Relaxed structures: Fd-3m PrMg2(111) on Pmc21 InGaN2(100) [wurtzite (11-20)]

2 cells of PrMg2(111) on 2 of InGaN2(100), with [10-1] along [010]; the film is strained by +2.4% and −4.8% in the plane and +1.0% along its normal. The learned potential PET-MAD placed the film on the substrate, for up to three pairs of terminations. DFT then relaxed up to 6 Å on each side of the interface, with the rest of the substrate held and the rest of the film rigid, and the same atoms of each slab alone.

The interface (28 Ga, 28 In, 24 Mg, 56 N and 12 Pr atoms), relaxed in r2SCAN+rVV10:
148
Lattice="0 5.8485 0 -10.8993 0 0 0 0 50.4" pbc="T T F"
N -9.008 2.066 6.743
N -3.558 2.066 6.743
N -6.283 3.784 6.739
N -0.834 3.784 6.739
Ga -10.81 2.215 7.066
Ga -5.36 2.215 7.066
Ga -8.083 3.635 7.065
Ga -2.634 3.635 7.065
In -8.194 0.974 8.378
In -2.745 0.974 8.378
In -5.47 4.876 8.376
In -0.02 4.876 8.376
N -6.027 1.088 8.483
N -0.578 1.088 8.483
N -8.751 4.763 8.483
N -3.301 4.763 8.483
N -8.943 2.067 10.105
N -3.494 2.067 10.105
N -6.217 3.783 10.103
N -0.767 3.783 10.103
Ga -10.889 2.002 10.156
Ga -5.44 2.002 10.156
Ga -8.164 3.847 10.155
Ga -2.714 3.847 10.155
In -8.173 1.012 11.79
In -2.724 1.012 11.79
N -6.003 1.078 11.79
N -0.553 1.078 11.79
In -10.898 4.837 11.79
N -8.728 4.771 11.79
In -5.449 4.837 11.79
N -3.278 4.771 11.79
Ga -10.892 1.987 13.461
Ga -5.442 1.987 13.461
N -8.948 2.085 13.461
N -3.499 2.085 13.461
N -6.223 3.763 13.461
N -0.774 3.763 13.461
Ga -8.167 3.862 13.461
Ga -2.717 3.862 13.461
In -8.173 1.012 15.132
In -2.724 1.012 15.132
N -6.003 1.078 15.132
N -0.553 1.078 15.132
In -10.898 4.837 15.132
N -8.728 4.771 15.132
In -5.449 4.837 15.132
N -3.278 4.771 15.132
Ga -10.892 1.987 16.802
Ga -5.442 1.987 16.802
N -8.948 2.085 16.802
N -3.499 2.085 16.802
N -6.223 3.763 16.802
N -0.774 3.763 16.802
Ga -8.167 3.862 16.802
Ga -2.717 3.862 16.802
In -8.173 1.012 18.473
In -2.724 1.012 18.473
N -6.003 1.078 18.473
N -0.553 1.078 18.473
In -10.898 4.837 18.473
N -8.728 4.771 18.473
In -5.449 4.837 18.473
N -3.278 4.771 18.473
Ga -10.892 1.987 20.143
Ga -5.442 1.987 20.143
N -8.948 2.085 20.143
N -3.499 2.085 20.143
N -6.223 3.763 20.143
N -0.774 3.763 20.143
Ga -8.167 3.862 20.143
Ga -2.717 3.862 20.143
In -8.173 1.012 21.814
In -2.724 1.012 21.814
N -6.003 1.078 21.814
N -0.553 1.078 21.814
In -10.898 4.837 21.814
N -8.728 4.771 21.814
In -5.449 4.837 21.814
N -3.278 4.771 21.814
Ga -10.892 1.987 23.484
Ga -5.442 1.987 23.484
N -8.948 2.085 23.484
N -3.499 2.085 23.484
N -6.223 3.763 23.484
N -0.774 3.763 23.484
Ga -8.167 3.862 23.484
Ga -2.717 3.862 23.484
N -6.028 1.071 25.107
N -0.551 1.069 25.123
N -8.721 4.778 25.125
N -3.311 4.791 25.127
In -8.198 1.027 25.199
In -2.72 1.021 25.174
In -10.89 4.838 25.151
In -5.479 4.837 25.177
Ga -5.477 1.943 26.76
Ga -0.008 1.97 26.791
N -3.535 2.106 26.842
N -0.823 3.733 26.767
Ga -8.198 3.893 26.798
Ga -2.756 3.885 26.768
N -8.956 2.106 26.897
N -6.237 3.739 26.875
N -6.055 0.94 28.306
N -8.877 4.886 28.319
N -0.627 1.05 28.36
N -3.221 4.794 28.473
In -0.242 4.779 28.51
In -2.758 1.186 28.615
In -5.48 4.688 28.626
In -8.258 1.118 28.7
Mg -0.247 1.609 30.266
Pr -5.413 1.594 30.378
Pr -8.889 4.124 30.413
Pr -2.705 4.389 30.686
Mg -6.076 4.504 31.532
Pr -8.18 1.468 32.296
Mg -2.723 1.48 33.207
Mg -0.026 0 33.443
Mg -0.036 2.952 33.499
Mg -5.342 0.074 33.822
Mg -5.35 2.963 33.798
Mg -8.107 4.428 33.812
Pr -2.657 4.412 35.403
Pr -8.15 1.506 35.628
Mg -4.457 1.509 36.163
Mg -9.907 4.434 36.163
Pr -0.879 1.51 36.771
Pr -6.329 4.434 36.771
Mg -9.004 0.049 38.702
Mg -3.55 0.048 38.698
Mg -6.271 1.504 38.697
Mg -9 2.972 38.698
Mg -3.555 2.973 38.702
Mg -0.822 4.428 38.697
Pr -0.774 1.509 40.67
Pr -6.224 4.434 40.67
Mg -8.11 1.508 41.209
Mg -2.66 4.432 41.209
Pr -4.52 1.506 41.855
Pr -9.97 4.43 41.855
Mg -7.228 0.045 43.689
Mg -1.766 0.038 43.691
Mg -9.922 1.51 43.732
Mg -7.216 2.962 43.691
Mg -1.778 2.97 43.689
Mg -4.473 4.434 43.732

The strained slab of Fd-3m PrMg2(111) alone (24 Mg and 12 Pr atoms), relaxed in r2SCAN+rVV10:
36
Lattice="0 5.8485 0 -10.8993 0 0 0 0 26.88" pbc="T T F"
Pr -4.468 1.564 6.893
Pr -9.917 4.486 6.893
Mg -0.867 1.564 7.251
Mg -6.317 4.489 7.251
Pr -8.12 1.567 8.045
Pr -2.67 4.489 8.045
Mg -10.825 0.103 9.865
Mg -5.375 0.104 9.865
Mg -2.659 1.565 9.863
Mg -10.825 3.028 9.865
Mg -5.375 3.028 9.865
Mg -8.109 4.49 9.863
Pr -8.051 1.566 11.8
Pr -2.602 4.49 11.8
Mg -4.452 1.566 12.408
Mg -9.902 4.49 12.408
Pr -0.874 1.566 13.016
Pr -6.324 4.49 13.016
Mg -9 0.106 14.946
Mg -3.546 0.105 14.943
Mg -6.267 1.561 14.941
Mg -8.995 3.029 14.943
Mg -3.55 3.03 14.946
Mg -0.817 4.485 14.941
Pr -0.77 1.566 16.914
Pr -6.219 4.49 16.914
Mg -8.105 1.564 17.453
Mg -2.655 4.488 17.453
Pr -4.516 1.562 18.099
Pr -9.965 4.487 18.099
Mg -7.223 0.102 19.934
Mg -1.762 0.094 19.935
Mg -7.211 3.019 19.935
Mg -1.774 3.026 19.934
Mg -9.918 1.566 19.977
Mg -4.468 4.49 19.977

The interface (28 Ga, 28 In, 24 Mg, 56 N and 12 Pr atoms), relaxed in r2SCAN+rVV10:
148
Lattice="0 5.8485 0 -10.8993 0 0 0 0 50.4" pbc="T T F"
N -9.008 2.066 6.878
N -3.558 2.066 6.878
N -6.283 3.784 6.874
N -0.834 3.784 6.874
Ga -10.81 2.215 7.201
Ga -5.36 2.215 7.201
Ga -8.083 3.635 7.201
Ga -2.634 3.635 7.201
In -8.194 0.974 8.513
In -2.745 0.974 8.513
In -5.47 4.876 8.511
In -0.02 4.876 8.511
N -6.027 1.088 8.618
N -0.578 1.088 8.618
N -8.751 4.763 8.618
N -3.301 4.763 8.618
N -8.943 2.067 10.241
N -3.494 2.067 10.241
N -6.217 3.783 10.238
N -0.767 3.783 10.238
Ga -10.889 2.002 10.291
Ga -5.44 2.002 10.291
Ga -8.164 3.847 10.29
Ga -2.714 3.847 10.29
In -8.173 1.012 11.926
In -2.724 1.012 11.926
N -6.003 1.078 11.926
N -0.553 1.078 11.926
In -10.898 4.837 11.926
N -8.728 4.771 11.926
In -5.449 4.837 11.926
N -3.278 4.771 11.926
Ga -10.892 1.987 13.596
Ga -5.442 1.987 13.596
N -8.948 2.085 13.596
N -3.499 2.085 13.596
N -6.223 3.763 13.596
N -0.774 3.763 13.596
Ga -8.167 3.862 13.596
Ga -2.717 3.862 13.596
In -8.173 1.012 15.267
In -2.724 1.012 15.267
N -6.003 1.078 15.267
N -0.553 1.078 15.267
In -10.898 4.837 15.267
N -8.728 4.771 15.267
In -5.449 4.837 15.267
N -3.278 4.771 15.267
Ga -10.892 1.987 16.937
Ga -5.442 1.987 16.937
N -8.948 2.085 16.937
N -3.499 2.085 16.937
N -6.223 3.763 16.937
N -0.774 3.763 16.937
Ga -8.167 3.862 16.937
Ga -2.717 3.862 16.937
In -8.173 1.012 18.608
In -2.724 1.012 18.608
N -6.003 1.078 18.608
N -0.553 1.078 18.608
In -10.898 4.837 18.608
N -8.728 4.771 18.608
In -5.449 4.837 18.608
N -3.278 4.771 18.608
Ga -10.892 1.987 20.279
Ga -5.442 1.987 20.279
N -8.948 2.085 20.279
N -3.499 2.085 20.279
N -6.223 3.763 20.279
N -0.774 3.763 20.279
Ga -8.167 3.862 20.279
Ga -2.717 3.862 20.279
In -8.173 1.012 21.949
In -2.724 1.012 21.949
N -6.003 1.078 21.949
N -0.553 1.078 21.949
In -10.898 4.837 21.949
N -8.728 4.771 21.949
In -5.449 4.837 21.949
N -3.278 4.771 21.949
Ga -10.892 1.987 23.62
Ga -5.442 1.987 23.62
N -8.948 2.085 23.62
N -3.499 2.085 23.62
N -6.223 3.763 23.62
N -0.774 3.763 23.62
Ga -8.167 3.862 23.62
Ga -2.717 3.862 23.62
N -0.596 1.036 25.191
N -3.35 4.772 25.212
In -2.771 0.979 25.267
N -5.989 1.08 25.344
N -8.67 4.8 25.324
In -10.833 4.851 25.252
In -8.149 1.063 25.359
In -5.519 4.801 25.356
Ga -0.028 1.993 26.755
N -0.794 3.731 26.822
Ga -2.718 3.865 26.796
N -3.517 2.105 26.928
N -8.985 2.162 26.991
Ga -5.468 1.923 27.072
N -6.216 3.744 27.126
Ga -8.184 3.948 27.066
N -0.454 0.986 28.387
N -3.074 4.851 28.396
In -2.639 1.1 28.563
In -0.275 4.638 28.668
In -5.146 4.721 28.787
N -8.721 4.818 28.764
N -5.856 1.092 28.866
In -9.182 1.206 28.913
Mg -6.869 2.703 29.797
Mg -7.199 5.709 30.132
Mg -0.721 1.875 30.334
Mg -2.59 4.286 30.32
Mg -4.523 1.374 30.531
Mg -9.409 4.009 30.602
Pr -4.994 4.229 32.448
Pr -9.345 1.278 32.492
Mg -0.636 4.183 32.73
Mg -6.204 1.302 32.973
Pr -2.539 1.249 33.183
Pr -8.114 4.207 33.655
Mg -8.003 1.267 35.481
Mg -10.732 2.736 35.483
Mg -5.287 2.737 35.486
Mg -2.554 4.192 35.481
Mg -10.736 5.661 35.486
Mg -5.282 5.66 35.483
Pr -2.507 1.269 37.406
Pr -7.957 4.193 37.406
Mg -9.822 1.273 38.016
Mg -4.372 4.197 38.016
Pr -6.244 1.273 38.624
Pr -0.794 4.197 38.624
Mg -0.781 1.271 40.551
Mg -8.947 2.728 40.573
Mg -3.504 2.728 40.563
Mg -6.231 4.195 40.551
Mg -8.953 5.652 40.563
Mg -3.497 5.652 40.573
Pr -6.135 1.268 42.478
Pr -0.685 4.192 42.478
Mg -2.625 1.269 43.201
Mg -8.075 4.193 43.201
Pr -10.03 1.262 43.51
Pr -4.58 4.187 43.51

The strained slab of Fd-3m PrMg2(111) alone (24 Mg and 12 Pr atoms), relaxed in r2SCAN+rVV10:
36
Lattice="0 5.8485 0 -10.8993 0 0 0 0 26.88" pbc="T T F"
Mg -4.337 1.358 6.905
Mg -7.021 2.816 6.938
Mg -1.571 2.824 6.938
Mg -9.787 4.282 6.905
Mg -7.02 5.748 6.938
Mg -1.572 5.74 6.938
Pr -9.754 1.359 8.852
Pr -4.305 4.283 8.852
Mg -6.142 1.359 9.429
Mg -0.692 4.284 9.429
Pr -2.56 1.358 9.944
Pr -8.01 4.282 9.944
Mg -7.954 1.356 11.941
Mg -10.683 2.824 11.942
Mg -5.237 2.825 11.946
Mg -2.505 4.28 11.941
Mg -10.687 5.749 11.946
Mg -5.233 5.748 11.942
Pr -2.458 1.357 13.865
Pr -7.908 4.281 13.865
Mg -9.773 1.361 14.476
Mg -4.323 4.285 14.476
Pr -6.195 1.361 15.084
Pr -0.745 4.285 15.084
Mg -0.732 1.359 17.011
Mg -8.897 2.816 17.032
Mg -3.454 2.816 17.022
Mg -6.181 4.284 17.011
Mg -8.904 5.74 17.022
Mg -3.448 5.74 17.032
Pr -6.085 1.356 18.938
Pr -0.636 4.28 18.938
Mg -2.576 1.357 19.661
Mg -8.026 4.281 19.661
Pr -9.981 1.351 19.97
Pr -4.531 4.275 19.97

The interface (28 Ga, 28 In, 24 Mg, 56 N and 12 Pr atoms), relaxed in r2SCAN+rVV10:
148
Lattice="0 5.8485 0 -10.8993 0 0 0 0 50.4" pbc="T T F"
N -6.009 1.085 6.983
N -0.559 1.085 6.983
N -8.734 4.765 6.983
N -3.285 4.765 6.983
In -8.06 0.889 7.091
In -2.61 0.889 7.091
In -10.787 4.96 7.088
In -5.337 4.96 7.088
Ga -10.898 1.978 8.6
Ga -5.448 1.978 8.6
N -8.953 2.096 8.593
N -3.503 2.096 8.593
N -6.228 3.754 8.591
N -0.779 3.754 8.591
Ga -8.172 3.872 8.6
Ga -2.723 3.872 8.6
In -8.17 1.014 10.3
In -2.72 1.014 10.3
N -5.995 1.08 10.299
N -0.546 1.08 10.299
In -10.895 4.834 10.299
N -8.721 4.769 10.3
In -5.446 4.834 10.299
N -3.271 4.769 10.3
Ga -10.892 1.987 11.96
Ga -5.442 1.987 11.96
N -8.948 2.085 11.96
N -3.499 2.085 11.96
N -6.223 3.763 11.96
N -0.774 3.763 11.96
Ga -8.167 3.862 11.96
Ga -2.717 3.862 11.96
In -8.173 1.012 13.63
In -2.724 1.012 13.63
N -6.003 1.078 13.63
N -0.553 1.078 13.63
In -10.898 4.837 13.63
N -8.728 4.771 13.63
In -5.449 4.837 13.63
N -3.278 4.771 13.63
Ga -10.892 1.987 15.301
Ga -5.442 1.987 15.301
N -8.948 2.085 15.301
N -3.499 2.085 15.301
N -6.223 3.763 15.301
N -0.774 3.763 15.301
Ga -8.167 3.862 15.301
Ga -2.717 3.862 15.301
In -8.173 1.012 16.972
In -2.724 1.012 16.972
N -6.003 1.078 16.972
N -0.553 1.078 16.972
In -10.898 4.837 16.972
N -8.728 4.771 16.972
In -5.449 4.837 16.972
N -3.278 4.771 16.972
Ga -10.892 1.987 18.642
Ga -5.442 1.987 18.642
N -8.948 2.085 18.642
N -3.499 2.085 18.642
N -6.223 3.763 18.642
N -0.774 3.763 18.642
Ga -8.167 3.862 18.642
Ga -2.717 3.862 18.642
In -8.173 1.012 20.313
In -2.724 1.012 20.313
N -6.003 1.078 20.313
N -0.553 1.078 20.313
In -10.898 4.837 20.313
N -8.728 4.771 20.313
In -5.449 4.837 20.313
N -3.278 4.771 20.313
Ga -10.892 1.987 21.983
Ga -5.442 1.987 21.983
N -8.948 2.085 21.983
N -3.499 2.085 21.983
N -6.223 3.763 21.983
N -0.774 3.763 21.983
Ga -8.167 3.862 21.983
Ga -2.717 3.862 21.983
In -8.173 1.012 23.654
In -2.724 1.012 23.654
N -6.003 1.078 23.654
N -0.553 1.078 23.654
In -10.898 4.837 23.654
N -8.728 4.771 23.654
In -5.449 4.837 23.654
N -3.278 4.771 23.654
Ga -10.883 2.004 25.302
Ga -5.447 1.977 25.3
N -8.94 2.096 25.332
N -3.504 2.079 25.329
Ga -2.713 3.849 25.301
Ga -8.165 3.868 25.294
N -6.218 3.758 25.362
N -0.769 3.782 25.352
N -5.975 1.018 26.928
N -0.597 1.101 26.931
N -8.763 4.861 26.862
In -2.76 0.968 26.963
N -3.3 4.709 26.963
In -8.154 1.091 27.055
In -5.479 4.735 27.123
In -0.049 4.853 27.069
Ga -5.414 1.798 28.627
Ga -0.017 1.946 28.618
Ga -2.784 3.74 28.625
Ga -8.448 4.182 28.616
N -8.982 2.15 28.708
N -3.429 1.907 28.821
N -6.118 3.686 28.937
N -0.786 3.891 28.853
Pr -2.271 0.233 30.188
Mg -6.097 5.388 30.263
Pr -7.577 2.47 30.582
Mg -0.632 3.156 30.827
Pr -9.696 0.084 31.022
Pr -4.199 2.916 31.217
Mg -4.301 0.083 33.182
Mg -7.005 4.522 33.239
Mg -1.584 1.599 33.312
Mg -9.719 3.016 33.272
Mg -1.549 4.522 33.319
Mg -6.999 1.518 33.585
Pr -9.79 0.131 35.21
Pr -4.336 3.047 35.23
Mg -2.529 0.136 35.856
Mg -7.978 3.06 35.856
Pr -6.107 0.136 36.464
Pr -0.657 3.06 36.464
Mg -0.714 0.131 38.39
Mg -8.885 1.599 38.391
Mg -3.431 1.6 38.395
Mg -6.164 3.055 38.39
Mg -8.881 4.524 38.395
Mg -3.435 4.523 38.391
Pr -6.211 0.136 40.363
Pr -0.762 3.06 40.363
Mg -9.775 0.134 40.901
Mg -4.326 3.058 40.901
Pr -2.465 0.132 41.548
Pr -7.915 3.057 41.548
Mg -7.963 0.136 43.425
Mg -10.669 1.589 43.384
Mg -5.207 1.596 43.382
Mg -2.513 3.06 43.425
Mg -10.657 4.52 43.382
Mg -5.219 4.513 43.384
